Relaxed point defects in Zn2VN3 (Cmc21)

Each is one defect in a periodic cell, named by the atoms that it adds and removes. Nearby atoms may have rearranged, and its site needn't be the most stable one. Unless it was free, the lattice is the bulk crystal's, which may come from another functional.

One N vacancy (N35V12Zn24, charge -1), loosely relaxed in r2SCAN:
71
Lattice="-9.4752 0 0 -4.7376 8.3326 0 0 0 -10.4506" pbc="T T T"
Zn -6.304 3.695 -10.419
Zn -3.147 3.688 -10.43
Zn -11.055 6.456 -10.422
Zn -7.895 6.454 -10.423
Zn -7.888 0.945 -10.286
N -4.756 0.824 -8.632
N -9.471 3.571 -8.606
N -4.727 6.388 -8.611
N -1.428 1.004 -8.433
N -6.191 3.749 -8.395
N -3.275 3.775 -8.411
N -10.962 6.606 -8.405
N -8.033 6.559 -8.401
V -9.453 1.807 -7.874
Zn -6.431 1.799 -7.911
V -4.731 4.646 -7.887
V -9.483 7.443 -7.875
Zn -12.662 7.615 -7.878
Zn -3.179 1.869 -7.824
Zn -7.899 4.637 -7.815
Zn -11.057 4.671 -7.816
Zn -6.311 7.411 -7.804
N -9.484 1.96 -6.041
N -4.732 4.73 -6.012
N -9.474 7.514 -6.001
N -6.204 1.764 -5.866
N -3.285 1.765 -5.815
N -8.02 4.546 -5.797
N -10.926 4.553 -5.798
N -12.769 7.323 -5.837
N -6.192 7.327 -5.795
V -4.755 0.905 -5.281
V -9.472 3.676 -5.259
V -4.736 6.449 -5.272
Zn -7.893 0.893 -5.227
Zn -1.579 0.903 -5.205
Zn -6.31 3.667 -5.218
Zn -3.155 3.681 -5.206
Zn -11.064 6.463 -5.209
Zn -7.896 6.457 -5.198
N -4.75 0.825 -3.411
N -9.472 3.6 -3.386
N -4.727 6.381 -3.4
N -8.01 0.998 -3.213
N -1.45 1.002 -3.191
N -6.178 3.785 -3.192
N -3.282 3.782 -3.185
N -10.931 6.563 -3.185
N -8.026 6.557 -3.182
V -9.463 1.872 -2.659
V -9.473 7.435 -2.651
Zn -6.325 1.871 -2.588
Zn -3.159 1.869 -2.602
Zn -11.044 4.647 -2.582
Zn -7.891 4.643 -2.581
V -4.725 4.661 -2.646
Zn -12.631 7.443 -2.565
Zn -6.31 7.419 -2.591
N -9.443 1.941 -0.792
N -4.72 4.745 -0.776
N -9.472 7.505 -0.784
N -6.192 1.779 -0.565
N -3.283 1.778 -0.585
N -10.91 4.547 -0.563
N -8.008 4.545 -0.566
N -6.192 7.331 -0.567
N -12.751 7.368 -0.541
V -4.739 0.9 -0.054
Zn -1.567 0.917 -0.014
V -9.46 3.663 -0.005
V -4.732 6.471 -0.025

One Zn vacancy (N36V12Zn23, charge -2), loosely relaxed in r2SCAN:
71
Lattice="-9.4752 0 0 -4.7376 8.3326 0 0 0 -10.4506" pbc="T T T"
Zn -1.496 0.899 -10.418
Zn -6.358 3.646 -10.431
Zn -11.043 6.51 -10.423
N -4.741 0.812 -8.599
N -9.471 3.597 -8.636
N -4.727 6.345 -8.6
N -1.444 0.971 -8.398
N -6.185 3.783 -8.415
N -3.283 3.768 -8.423
N -10.917 6.564 -8.406
N -8.024 6.553 -8.42
N -8.05 1.005 -8.258
V -9.462 1.872 -7.873
Zn -6.326 1.857 -7.868
V -4.723 4.642 -7.874
Zn -12.634 7.431 -7.862
V -9.464 7.437 -7.876
Zn -3.141 1.856 -7.836
Zn -11.046 4.642 -7.84
Zn -7.9 4.639 -7.833
Zn -6.302 7.406 -7.828
N -9.491 1.995 -5.966
N -4.728 4.737 -6.003
N -9.468 7.523 -6.005
N -6.185 1.784 -5.806
N -3.29 1.784 -5.808
N -10.94 4.575 -5.815
N -8.022 4.557 -5.816
N -12.768 7.335 -5.802
N -6.19 7.337 -5.803
V -4.744 0.914 -5.27
V -9.49 3.699 -5.268
V -4.74 6.461 -5.268
Zn -7.907 0.927 -5.208
Zn -1.585 0.916 -5.209
Zn -6.321 3.687 -5.209
Zn -3.152 3.689 -5.196
Zn -11.063 6.477 -5.208
Zn -7.893 6.463 -5.21
N -4.738 0.826 -3.407
N -9.493 3.625 -3.412
N -4.742 6.372 -3.41
N -8.016 1.012 -3.186
N -1.457 1.006 -3.204
N -6.187 3.778 -3.201
N -3.284 3.776 -3.181
N -10.929 6.578 -3.198
N -8.024 6.556 -3.2
V -9.484 1.894 -2.659
V -9.47 7.438 -2.66
Zn -3.151 1.869 -2.555
Zn -7.894 4.646 -2.597
V -4.738 4.65 -2.642
Zn -11.062 4.669 -2.571
Zn -6.313 7.433 -2.591
Zn -12.635 7.471 -2.556
Zn -6.34 1.858 -2.547
N -9.561 2.045 -0.864
N -4.774 4.687 -0.798
N -9.458 7.503 -0.811
N -6.047 1.813 -0.594
N -3.219 1.759 -0.555
N -10.923 4.591 -0.564
N -8.022 4.557 -0.595
N -12.78 7.161 -0.618
N -6.178 7.333 -0.597
V -9.478 3.673 -0.058
V -4.719 0.908 -0.047
Zn -3.149 3.681 -0.013
V -4.729 6.432 -0.046
Zn -7.878 6.47 0

One Zn vacancy (N36V12Zn23, charge -1, atomic moments summing to 0.7 μB), loosely relaxed in r2SCAN:
71
Lattice="-9.4752 0 0 -4.7376 8.3326 0 0 0 -10.4506" pbc="T T T"
Zn -1.458 0.91 -10.411
Zn -6.361 3.674 -10.41
Zn -3.151 3.695 -10.436
Zn -11.048 6.502 -10.415
Zn -7.891 6.463 -10.437
N -4.743 0.814 -8.608
N -9.472 3.599 -8.637
N -4.734 6.349 -8.613
N -1.45 0.977 -8.406
N -6.186 3.783 -8.408
N -3.285 3.767 -8.418
N -10.922 6.56 -8.405
N -8.029 6.551 -8.415
N -8.046 1.01 -8.267
V -9.462 1.875 -7.875
Zn -6.326 1.862 -7.853
V -4.726 4.647 -7.872
Zn -12.638 7.433 -7.866
V -9.469 7.43 -7.872
Zn -3.142 1.86 -7.822
Zn -11.047 4.64 -7.83
Zn -7.903 4.639 -7.824
Zn -6.306 7.409 -7.828
N -9.486 1.991 -5.972
N -4.728 4.736 -6.004
N -9.471 7.521 -6.007
N -6.184 1.786 -5.8
N -3.291 1.783 -5.804
N -10.941 4.572 -5.809
N -8.025 4.557 -5.812
N -12.771 7.332 -5.806
N -6.192 7.336 -5.805
V -4.743 0.911 -5.271
V -9.491 3.696 -5.27
V -4.742 6.46 -5.272
Zn -7.904 0.919 -5.216
Zn -1.582 0.912 -5.218
Zn -6.322 3.69 -5.213
Zn -3.155 3.688 -5.193
Zn -11.066 6.475 -5.212
Zn -7.893 6.463 -5.213
N -4.736 0.818 -3.405
N -9.491 3.617 -3.41
N -4.743 6.363 -3.408
N -8.013 1.003 -3.185
N -1.447 0.996 -3.21
N -6.187 3.774 -3.197
N -3.283 3.767 -3.168
N -10.929 6.571 -3.196
N -8.024 6.553 -3.196
V -9.48 1.893 -2.665
V -9.472 7.432 -2.668
Zn -6.34 1.855 -2.57
Zn -3.14 1.854 -2.585
Zn -7.9 4.644 -2.6
V -4.739 4.648 -2.646
Zn -11.058 4.664 -2.573
Zn -6.315 7.426 -2.595
Zn -12.634 7.459 -2.564
N -9.561 2.048 -0.866
N -4.776 4.698 -0.79
N -9.468 7.514 -0.804
N -3.226 1.766 -0.57
N -5.99 1.866 -0.621
N -10.929 4.583 -0.563
N -8.022 4.557 -0.595
N -12.782 7.166 -0.622
N -6.202 7.347 -0.595
V -9.479 3.677 -0.053
V -4.743 6.443 -0.051
V -4.696 0.885 -0.03

One V vacancy (N36V11Zn24, charge -5), loosely relaxed in r2SCAN:
71
Lattice="-9.4752 0 0 -4.7376 8.3326 0 0 0 -10.4506" pbc="T T T"
Zn -6.332 3.676 -10.42
Zn -3.134 3.675 -10.416
Zn -11.079 6.481 -10.381
Zn -7.874 6.468 -10.383
Zn -7.975 0.981 -10.292
Zn -1.494 0.968 -10.301
N -9.475 3.772 -8.815
N -4.73 0.784 -8.693
N -4.743 6.337 -8.643
N -7.919 0.935 -8.403
N -1.537 0.933 -8.416
N -6.172 3.782 -8.414
N -3.294 3.764 -8.404
N -10.907 6.523 -8.381
N -8.025 6.503 -8.383
V -4.727 4.65 -7.877
V -9.46 7.419 -7.887
Zn -6.38 1.843 -7.845
Zn -3.065 1.844 -7.845
Zn -10.991 4.544 -7.83
Zn -7.954 4.535 -7.827
Zn -12.648 7.485 -7.825
Zn -6.301 7.487 -7.83
N -4.732 4.727 -5.995
N -9.464 7.514 -5.998
N -6.163 1.783 -5.789
N -3.306 1.777 -5.792
N -10.958 4.546 -5.813
N -7.99 4.535 -5.81
N -12.765 7.31 -5.777
N -6.183 7.314 -5.774
N -9.47 2.033 -5.629
Zn -7.906 0.919 -5.302
V -4.739 0.898 -5.261
Zn -1.566 0.921 -5.295
V -4.742 6.44 -5.258
V -9.48 3.681 -5.208
Zn -6.321 3.681 -5.226
Zn -3.151 3.682 -5.228
Zn -11.05 6.439 -5.24
Zn -7.899 6.432 -5.244
N -4.743 0.818 -3.382
N -4.747 6.363 -3.383
N -9.486 3.649 -3.293
N -7.997 0.983 -3.211
N -1.478 0.987 -3.208
N -6.186 3.778 -3.203
N -3.291 3.772 -3.203
N -10.934 6.576 -3.212
N -8.021 6.566 -3.215
V -9.471 1.872 -2.709
V -9.47 7.429 -2.662
Zn -6.334 1.862 -2.585
Zn -3.142 1.864 -2.587
V -4.734 4.644 -2.649
Zn -11.069 4.671 -2.578
Zn -7.888 4.663 -2.58
Zn -12.632 7.445 -2.583
Zn -6.322 7.443 -2.586
N -9.471 1.964 -0.858
N -4.728 4.712 -0.797
N -9.467 7.492 -0.813
N -6.197 1.784 -0.595
N -3.276 1.779 -0.599
N -10.985 4.615 -0.607
N -7.964 4.601 -0.611
N -12.778 7.334 -0.59
N -6.182 7.332 -0.592
V -4.738 0.901 -0.075
V -9.479 3.744 -0.067
V -4.743 6.454 -0.056

One V vacancy (N36V11Zn24, charge -3, atomic moments summing to 1.4 μB), loosely relaxed in r2SCAN:
71
Lattice="-9.4752 0 0 -4.7376 8.3326 0 0 0 -10.4506" pbc="T T T"
Zn -7.962 0.977 -10.403
Zn -1.505 0.975 -10.405
Zn -6.333 3.694 -10.423
Zn -3.137 3.693 -10.422
Zn -11.069 6.47 -10.397
Zn -7.878 6.464 -10.398
N -9.476 3.73 -8.789
N -4.738 0.82 -8.645
N -4.743 6.343 -8.634
N -7.802 0.848 -8.491
N -1.669 0.846 -8.492
N -6.18 3.789 -8.411
N -3.289 3.778 -8.406
N -10.915 6.54 -8.387
N -8.029 6.53 -8.387
V -4.729 4.648 -7.872
V -9.467 7.43 -7.883
Zn -6.345 1.885 -7.812
Zn -3.122 1.886 -7.811
Zn -10.985 4.555 -7.826
Zn -7.963 4.55 -7.826
Zn -12.654 7.406 -7.79
Zn -6.294 7.403 -7.792
N -4.732 4.736 -5.999
N -9.467 7.522 -6.009
N -6.169 1.784 -5.79
N -3.299 1.776 -5.791
N -10.956 4.547 -5.815
N -7.992 4.541 -5.815
N -12.764 7.319 -5.771
N -6.186 7.323 -5.769
N -9.466 2.014 -5.707
Zn -7.906 0.923 -5.252
V -4.74 0.901 -5.259
Zn -1.562 0.928 -5.251
V -4.743 6.447 -5.253
V -9.478 3.666 -5.238
Zn -6.325 3.688 -5.217
Zn -3.148 3.688 -5.217
Zn -11.047 6.434 -5.223
Zn -7.904 6.431 -5.225
N -4.741 0.822 -3.388
N -4.743 6.366 -3.387
N -9.482 3.632 -3.321
N -7.997 0.984 -3.189
N -1.474 0.991 -3.19
N -6.18 3.785 -3.197
N -3.291 3.778 -3.195
N -10.921 6.576 -3.2
N -8.026 6.57 -3.201
V -9.47 1.876 -2.706
Zn -6.325 1.873 -2.592
Zn -3.148 1.871 -2.592
V -4.731 4.649 -2.648
Zn -11.055 4.661 -2.582
Zn -7.894 4.657 -2.584
Zn -12.626 7.436 -2.587
V -9.468 7.437 -2.65
Zn -6.321 7.437 -2.589
N -9.469 1.968 -0.843
N -4.731 4.732 -0.789
N -9.467 7.518 -0.787
N -6.183 1.79 -0.589
N -3.287 1.784 -0.59
N -10.974 4.606 -0.604
N -7.973 4.597 -0.607
N -12.773 7.335 -0.584
N -6.179 7.341 -0.584
V -9.477 3.741 -0.055
V -4.741 6.461 -0.052
V -4.739 0.913 -0.047

One V vacancy (N36V11Zn24, charge -4, atomic moments summing to 0.7 μB), loosely relaxed in r2SCAN:
71
Lattice="-9.4752 0 0 -4.7376 8.3326 0 0 0 -10.4506" pbc="T T T"
Zn -6.335 3.687 -10.422
Zn -3.135 3.683 -10.419
Zn -11.072 6.477 -10.39
Zn -7.876 6.473 -10.391
Zn -7.977 0.974 -10.345
Zn -1.495 0.97 -10.344
N -9.472 3.767 -8.81
N -4.741 0.814 -8.656
N -4.746 6.326 -8.641
N -7.902 0.882 -8.446
N -1.541 0.897 -8.445
N -6.181 3.779 -8.414
N -3.29 3.762 -8.406
N -10.908 6.531 -8.385
N -8.033 6.522 -8.386
V -4.729 4.635 -7.877
V -9.466 7.427 -7.882
Zn -6.4 1.86 -7.829
Zn -3.056 1.853 -7.833
Zn -10.988 4.547 -7.828
Zn -7.959 4.549 -7.826
Zn -12.654 7.437 -7.814
Zn -6.295 7.45 -7.822
N -4.731 4.73 -6
N -9.467 7.515 -6
N -6.168 1.782 -5.792
N -3.301 1.772 -5.794
N -10.958 4.544 -5.814
N -7.99 4.54 -5.812
N -12.765 7.311 -5.775
N -6.184 7.316 -5.775
N -9.464 2.025 -5.641
Zn -7.904 0.915 -5.275
V -4.74 0.899 -5.264
Zn -1.563 0.921 -5.276
V -4.744 6.441 -5.26
V -9.477 3.677 -5.215
Zn -6.323 3.682 -5.223
Zn -3.149 3.681 -5.226
Zn -11.049 6.434 -5.231
Zn -7.901 6.433 -5.234
N -4.743 0.822 -3.388
N -4.744 6.362 -3.388
N -9.484 3.646 -3.3
N -7.996 0.983 -3.197
N -1.477 0.99 -3.199
N -6.182 3.781 -3.202
N -3.291 3.774 -3.201
N -10.926 6.579 -3.205
N -8.024 6.574 -3.207
V -9.47 1.875 -2.71
V -4.731 4.645 -2.651
V -9.469 7.438 -2.655
Zn -6.331 1.868 -2.588
Zn -3.145 1.866 -2.588
Zn -11.064 4.669 -2.58
Zn -7.888 4.665 -2.583
Zn -12.629 7.44 -2.585
Zn -6.319 7.442 -2.588
N -9.471 1.972 -0.854
N -4.731 4.72 -0.798
N -9.468 7.515 -0.798
N -6.194 1.787 -0.589
N -3.283 1.779 -0.592
N -10.984 4.614 -0.607
N -7.965 4.607 -0.612
N -12.776 7.329 -0.589
N -6.176 7.332 -0.591
V -4.742 0.915 -0.053
V -9.477 3.751 -0.067
V -4.742 6.453 -0.053

One V vacancy (N36V11Zn24, charge -2, atomic moments summing to 2.2 μB), loosely relaxed in r2SCAN:
71
Lattice="-9.4752 0 0 -4.7376 8.3326 0 0 0 -10.4506" pbc="T T T"
Zn -7.948 0.957 -10.439
Zn -1.515 0.96 -10.433
Zn -6.333 3.698 -10.425
Zn -3.141 3.691 -10.422
Zn -11.065 6.463 -10.41
Zn -7.88 6.462 -10.405
N -9.48 3.749 -8.784
N -4.746 0.82 -8.633
N -4.739 6.352 -8.627
N -7.755 0.839 -8.518
N -1.718 0.826 -8.516
N -6.186 3.785 -8.407
N -3.282 3.774 -8.403
N -10.915 6.547 -8.399
N -8.033 6.543 -8.391
V -4.73 4.646 -7.875
V -9.466 7.447 -7.873
Zn -6.324 1.895 -7.782
Zn -3.151 1.884 -7.787
Zn -7.965 4.549 -7.814
Zn -10.988 4.557 -7.816
Zn -12.645 7.391 -7.779
Zn -6.298 7.386 -7.772
N -4.73 4.738 -6.008
N -9.469 7.524 -6.008
N -6.169 1.787 -5.782
N -3.298 1.777 -5.785
N -7.989 4.548 -5.815
N -10.959 4.55 -5.816
N -12.762 7.328 -5.783
N -6.188 7.329 -5.774
N -9.465 2.02 -5.727
V -4.741 6.449 -5.259
Zn -7.909 0.933 -5.24
V -4.739 0.9 -5.25
Zn -1.556 0.938 -5.242
V -9.477 3.668 -5.242
Zn -6.325 3.693 -5.207
Zn -3.148 3.69 -5.208
Zn -11.047 6.436 -5.214
Zn -7.905 6.434 -5.212
N -4.74 0.821 -3.386
N -4.742 6.367 -3.399
N -9.481 3.626 -3.326
N -7.996 0.985 -3.186
N -1.47 0.99 -3.188
N -6.179 3.789 -3.193
N -3.294 3.778 -3.191
N -10.92 6.573 -3.197
N -8.027 6.57 -3.196
V -9.468 1.875 -2.701
Zn -6.323 1.877 -2.599
Zn -3.146 1.872 -2.598
Zn -11.054 4.656 -2.587
Zn -7.897 4.655 -2.586
V -4.731 4.653 -2.648
Zn -12.626 7.432 -2.595
V -9.468 7.436 -2.648
Zn -6.319 7.435 -2.593
N -9.469 1.961 -0.833
N -4.732 4.735 -0.784
N -9.469 7.519 -0.783
N -6.177 1.796 -0.592
N -3.294 1.784 -0.594
N -10.974 4.597 -0.605
N -7.976 4.596 -0.606
N -12.77 7.328 -0.59
N -6.179 7.335 -0.586
V -4.74 0.913 -0.058
V -9.478 3.74 -0.059
V -4.74 6.458 -0.052

One interstitial N atom (N37V12Zn24, charge +1), loosely relaxed in r2SCAN:
73
Lattice="-9.4752 0 0 -4.7376 8.3326 0 0 0 -10.4506" pbc="T T T"
N -1.257 1.304 -9.028
N -4.745 0.819 -8.652
N -9.425 3.635 -8.633
N -4.748 6.397 -8.619
N -7.991 0.995 -8.417
N -6.145 3.795 -8.428
N -3.24 3.774 -8.424
N -8.057 6.525 -8.449
N -10.935 6.579 -8.431
N -1.515 0.829 -7.934
V -9.337 1.938 -7.872
V -4.696 4.665 -7.895
V -9.482 7.431 -7.893
Zn -6.298 1.89 -7.83
Zn -7.868 4.631 -7.816
Zn -11.011 4.66 -7.823
Zn -12.63 7.411 -7.806
Zn -3.451 1.961 -7.692
Zn -6.378 7.107 -7.671
N -9.436 2.016 -5.954
N -4.705 4.754 -6.036
N -9.467 7.538 -6.033
N -6.163 1.807 -5.823
N -3.263 1.801 -5.754
N -10.9 4.591 -5.821
N -7.983 4.578 -5.813
N -12.755 7.356 -5.802
N -6.187 7.335 -5.724
V -4.743 0.914 -5.268
V -9.45 3.719 -5.267
V -4.713 6.464 -5.258
Zn -7.87 0.939 -5.218
Zn -1.538 0.946 -5.192
Zn -6.289 3.719 -5.203
Zn -3.115 3.736 -5.211
Zn -11.049 6.482 -5.212
Zn -7.926 6.471 -5.179
N -4.763 0.822 -3.421
N -9.458 3.624 -3.404
N -4.705 6.376 -3.402
N -8 1.005 -3.212
N -1.453 1.008 -3.163
N -6.163 3.799 -3.19
N -3.266 3.819 -3.206
N -10.921 6.571 -3.196
N -8.034 6.559 -3.181
V -9.439 1.898 -2.71
Zn -3.192 1.909 -2.704
V -4.713 4.665 -2.65
V -9.477 7.439 -2.661
Zn -6.303 7.391 -2.671
Zn -6.315 1.89 -2.602
Zn -11.029 4.661 -2.599
Zn -7.877 4.653 -2.601
Zn -12.619 7.441 -2.598
N -9.404 2.017 -0.864
N -4.71 4.768 -0.779
N -9.479 7.543 -0.795
N -3.358 1.838 -0.673
N -6.207 1.806 -0.585
N -10.901 4.574 -0.584
N -8.001 4.583 -0.59
N -6.187 7.325 -0.619
N -12.766 7.354 -0.579
Zn -1.625 0.937 -0.525
V -4.758 0.932 -0.084
V -9.443 3.714 -0.064
V -4.738 6.483 -0.054
Zn -7.902 0.934 -0.017
Zn -6.295 3.718 -0.002
Zn -3.135 3.71 0
Zn -11.055 6.479 0
Zn -7.902 6.492 -0.009

One interstitial N atom (N37V12Zn24, charge +3), loosely relaxed in r2SCAN:
73
Lattice="-9.4752 0 0 -4.7376 8.3326 0 0 0 -10.4506" pbc="T T T"
Zn -6.284 3.719 -10.446
N -1.736 1.423 -8.817
N -4.74 0.823 -8.647
N -9.475 3.592 -8.625
N -4.719 6.387 -8.62
N -3.245 3.849 -8.451
N -8.062 6.51 -8.455
N -7.978 1.015 -8.434
N -6.166 3.801 -8.419
N -10.92 6.592 -8.434
N -1.238 0.576 -8.2
V -4.709 4.683 -7.882
V -9.479 7.444 -7.884
Zn -6.28 1.902 -7.816
V -9.257 1.982 -7.81
Zn -7.879 4.638 -7.804
Zn -11.035 4.699 -7.807
Zn -12.62 7.406 -7.805
Zn -3.55 2.085 -7.706
Zn -6.373 6.973 -7.654
N -9.395 1.961 -6.026
N -4.703 4.75 -6.024
N -9.467 7.534 -6.03
N -6.161 1.804 -5.817
N -3.243 1.797 -5.802
N -10.891 4.582 -5.807
N -8 4.575 -5.805
N -12.751 7.339 -5.808
N -6.193 7.331 -5.743
V -4.728 0.916 -5.275
V -9.453 3.723 -5.262
V -4.707 6.456 -5.252
Zn -7.83 0.889 -5.184
Zn -1.578 0.896 -5.186
Zn -6.287 3.712 -5.187
Zn -3.117 3.724 -5.19
Zn -11.039 6.489 -5.192
Zn -7.928 6.48 -5.165
N -4.751 0.825 -3.432
N -9.458 3.622 -3.413
N -4.702 6.385 -3.406
N -7.999 1.012 -3.197
N -1.432 1.016 -3.173
N -6.162 3.801 -3.188
N -3.264 3.819 -3.197
N -10.914 6.577 -3.189
N -8.029 6.553 -3.173
V -9.428 1.904 -2.694
Zn -3.197 1.915 -2.71
V -4.714 4.672 -2.651
V -9.469 7.445 -2.658
Zn -6.298 7.377 -2.664
Zn -6.304 1.895 -2.605
Zn -11.04 4.673 -2.602
Zn -7.867 4.652 -2.603
Zn -12.615 7.437 -2.593
N -9.429 1.987 -0.815
N -4.721 4.779 -0.785
N -9.466 7.554 -0.792
N -3.342 1.855 -0.67
Zn -1.636 0.951 -0.626
N -6.189 1.812 -0.587
N -10.891 4.586 -0.578
N -8.005 4.576 -0.576
N -12.758 7.358 -0.576
N -6.182 7.355 -0.596
V -4.749 0.937 -0.084
V -9.449 3.709 -0.085
V -4.731 6.491 -0.059
Zn -7.876 0.93 -0.032
Zn -3.14 3.733 -0.02
Zn -11.041 6.498 -0.007
Zn -7.892 6.5 -0.02

One interstitial N atom (N37V12Zn24, charge -1), loosely relaxed in r2SCAN:
73
Lattice="-9.4752 0 0 -4.7376 8.3326 0 0 0 -10.4506" pbc="T T T"
Zn -6.336 3.708 -10.424
Zn -3.139 3.706 -10.423
Zn -11.051 6.477 -10.406
Zn -7.901 6.475 -10.407
N -9.478 3.773 -8.796
N -4.745 0.82 -8.62
N -4.744 6.349 -8.605
N -7.983 0.945 -8.489
N -1.495 0.95 -8.493
N -6.196 3.776 -8.407
N -3.281 3.766 -8.406
N -10.924 6.568 -8.402
N -8.029 6.564 -8.401
V -9.472 1.949 -8.311
V -4.732 4.635 -7.872
V -9.472 7.441 -7.872
Zn -6.356 1.85 -7.82
Zn -3.121 1.844 -7.82
Zn -11.051 4.654 -7.808
Zn -7.9 4.655 -7.805
Zn -12.638 7.439 -7.804
Zn -6.31 7.443 -7.809
N -9.477 2.374 -6.621
N -4.731 4.715 -6.008
N -9.468 7.517 -6.001
N -3.275 1.749 -5.801
N -6.19 1.762 -5.797
N -10.955 4.573 -5.782
N -7.997 4.574 -5.777
N -12.752 7.288 -5.79
N -6.189 7.298 -5.794
N -9.461 1.774 -5.41
V -4.739 0.897 -5.262
V -9.478 3.716 -5.263
V -4.741 6.429 -5.263
Zn -6.323 3.67 -5.216
Zn -3.151 3.667 -5.221
Zn -11.044 6.458 -5.193
Zn -7.902 6.464 -5.196
Zn -7.782 0.796 -5.069
Zn -1.678 0.804 -5.065
N -4.742 0.822 -3.398
N -4.742 6.351 -3.4
N -9.482 3.567 -3.31
N -6.178 3.774 -3.201
N -3.296 3.767 -3.202
N -10.917 6.572 -3.184
N -8.026 6.569 -3.184
N -8.007 0.965 -3.065
N -1.467 0.973 -3.064
V -9.469 1.862 -2.59
Zn -6.307 1.879 -2.581
Zn -3.169 1.879 -2.579
Zn -11.058 4.645 -2.636
Zn -7.894 4.643 -2.636
V -4.732 4.637 -2.649
Zn -12.637 7.377 -2.562
V -9.467 7.44 -2.643
Zn -6.306 7.381 -2.561
N -4.733 4.723 -0.783
N -9.47 7.535 -0.78
N -9.47 1.986 -0.693
N -6.175 1.805 -0.572
N -3.306 1.801 -0.574
N -10.968 4.616 -0.639
N -7.986 4.611 -0.639
N -12.77 7.3 -0.562
N -6.182 7.305 -0.56
V -9.48 3.775 -0.154
Zn -7.855 0.881 -0.026
V -4.744 0.92 -0.031
Zn -1.624 0.885 -0.026
V -4.743 6.433 -0.024

One interstitial N atom (N37V12Zn24, charge -3), loosely relaxed in r2SCAN:
73
Lattice="-9.4752 0 0 -4.7376 8.3326 0 0 0 -10.4506" pbc="T T T"
Zn -1.826 0.664 -10.449
Zn -3.056 3.603 -10.394
V -9.569 3.693 -10.385
Zn -6.338 3.688 -10.449
Zn -7.994 6.385 -10.394
Zn -11.121 6.494 -10.411
N -10.357 2.137 -9.841
N -4.803 0.846 -8.598
N -4.747 6.346 -8.625
N -8.081 0.999 -8.485
N -9.415 3.819 -8.497
N -6.164 3.778 -8.417
N -3.278 3.758 -8.386
N -10.965 6.625 -8.403
N -8.063 6.588 -8.393
V -9.669 1.868 -8.17
N -1.603 0.819 -7.923
V -4.721 4.635 -7.867
V -9.498 7.467 -7.858
Zn -6.429 1.869 -7.841
Zn -3.233 1.861 -7.751
Zn -11.05 4.697 -7.809
Zn -7.838 4.676 -7.77
Zn -12.678 7.487 -7.834
Zn -6.321 7.261 -7.697
N -9.482 2.099 -6.005
N -4.733 4.737 -6.001
N -9.482 7.552 -5.994
N -6.196 1.812 -5.828
N -10.961 4.642 -5.808
N -7.967 4.617 -5.789
N -12.805 7.354 -5.821
N -3.33 1.823 -5.716
N -6.203 7.301 -5.67
Zn -7.96 0.974 -5.331
V -9.474 3.75 -5.316
V -4.773 0.936 -5.243
Zn -1.543 0.973 -5.245
Zn -6.323 3.7 -5.184
Zn -3.128 3.732 -5.186
V -4.742 6.445 -5.233
Zn -11.092 6.516 -5.2
Zn -7.945 6.478 -5.144
N -9.451 3.682 -3.475
N -4.751 0.817 -3.383
N -4.72 6.35 -3.364
N -7.924 0.932 -3.349
N -1.447 0.994 -3.184
N -6.165 3.788 -3.172
N -3.26 3.774 -3.167
N -10.925 6.563 -3.189
N -8.04 6.553 -3.142
V -9.342 1.908 -2.834
Zn -3.115 1.849 -2.614
Zn -6.343 1.864 -2.605
Zn -11.001 4.639 -2.581
V -4.705 4.639 -2.626
Zn -12.627 7.445 -2.606
V -9.484 7.437 -2.638
Zn -6.316 7.448 -2.616
Zn -7.898 4.624 -2.515
N -9.001 2.211 -1.191
N -4.694 4.717 -0.763
N -9.518 7.504 -0.773
N -3.389 1.743 -0.607
N -6.191 1.787 -0.597
N -10.967 4.636 -0.587
N -6.255 7.214 -0.581
N -12.824 7.352 -0.597
N -8.005 4.539 -0.54
V -4.809 0.884 -0.027
Zn -7.963 0.96 -0.031
V -4.759 6.424 -0.042

One interstitial N atom (N37V12Zn24, charge +2, atomic moments summing to 0.8 μB), loosely relaxed in r2SCAN:
73
Lattice="-9.4752 0 0 -4.7376 8.3326 0 0 0 -10.4506" pbc="T T T"
Zn -6.289 3.719 -10.449
N -1.664 1.427 -8.77
N -4.749 0.826 -8.658
N -9.436 3.621 -8.63
N -4.712 6.374 -8.627
N -8.069 6.517 -8.453
N -7.978 1.034 -8.438
N -6.154 3.803 -8.424
N -3.235 3.841 -8.448
N -10.929 6.596 -8.434
N -1.189 0.547 -8.135
V -4.701 4.673 -7.884
V -9.481 7.443 -7.89
Zn -6.281 1.904 -7.82
V -9.305 1.954 -7.819
Zn -7.875 4.635 -7.814
Zn -11.008 4.686 -7.823
Zn -12.623 7.426 -7.811
Zn -3.494 2.048 -7.746
Zn -6.375 6.986 -7.666
N -9.408 1.979 -6.013
N -4.702 4.75 -6.022
N -9.467 7.537 -6.03
N -6.16 1.807 -5.818
N -3.243 1.795 -5.82
N -10.892 4.583 -5.816
N -7.997 4.574 -5.807
N -12.758 7.35 -5.811
N -6.198 7.319 -5.733
V -4.724 0.923 -5.283
V -9.452 3.724 -5.267
V -4.712 6.456 -5.256
Zn -7.836 0.904 -5.19
Zn -1.574 0.9 -5.195
Zn -6.286 3.717 -5.193
Zn -3.118 3.72 -5.207
Zn -11.048 6.489 -5.214
Zn -7.934 6.474 -5.166
N -4.747 0.829 -3.438
N -9.461 3.616 -3.414
N -4.708 6.385 -3.402
N -8.01 1.015 -3.197
N -1.44 1.018 -3.18
N -6.166 3.802 -3.191
N -3.264 3.821 -3.209
N -10.917 6.581 -3.202
N -8.031 6.558 -3.172
V -9.446 1.9 -2.681
Zn -3.191 1.918 -2.695
V -4.714 4.669 -2.658
V -9.473 7.448 -2.663
Zn -6.303 7.395 -2.653
Zn -6.307 1.892 -2.609
Zn -11.037 4.674 -2.605
Zn -7.876 4.652 -2.6
Zn -12.618 7.439 -2.597
N -9.446 1.987 -0.804
N -4.719 4.778 -0.79
N -9.472 7.55 -0.799
N -3.353 1.852 -0.669
N -6.2 1.81 -0.593
N -10.894 4.585 -0.587
N -8.004 4.571 -0.587
N -12.76 7.355 -0.58
N -6.189 7.355 -0.592
Zn -1.647 0.955 -0.511
V -4.758 0.935 -0.087
V -9.45 3.716 -0.063
V -4.734 6.489 -0.059
Zn -7.888 0.932 -0.024
Zn -3.134 3.732 -0.018
Zn -11.044 6.49 -0.004
Zn -7.901 6.49 -0.015
